Relaxed crystal structures

LiAu2Bi (Cmcm), relaxed in r2SCAN+rVV10:
{"group": "Cmcm", "cell": {"a": 4.255, "b": 18.132, "c": 4.075}, "sites": [["Li", "4c", 0, 0.0519, 0.25], ["Au", "4c", 0, 0.4492, 0.25], ["Au", "4c", 0, 0.8441, 0.25], ["Bi", "4c", 0, 0.6804, 0.25]]}

Ti4ZnBi2 (I4/mcm), relaxed in r2SCAN+rVV10:
{"group": "I4/mcm", "cell": {"a": 10.579, "c": 4.998}, "sites": [["Ti", "16k", 0.0874, 0.2063, 0], ["Zn", "4a", 0, 0, 0.25], ["Bi", "8h", 0.1394, 0.6394, 0]]}

La3Pt3Bi4 (I-43d), relaxed in r2SCAN+rVV10:
{"group": "I-43d", "cell": {"a": 10.182}, "sites": [["La", "12a", 0.375, 0, 0.25], ["Pt", "12b", 0.875, 0, 0.25], ["Bi", "16c", 0.0843, 0.0843, 0.0843]]}
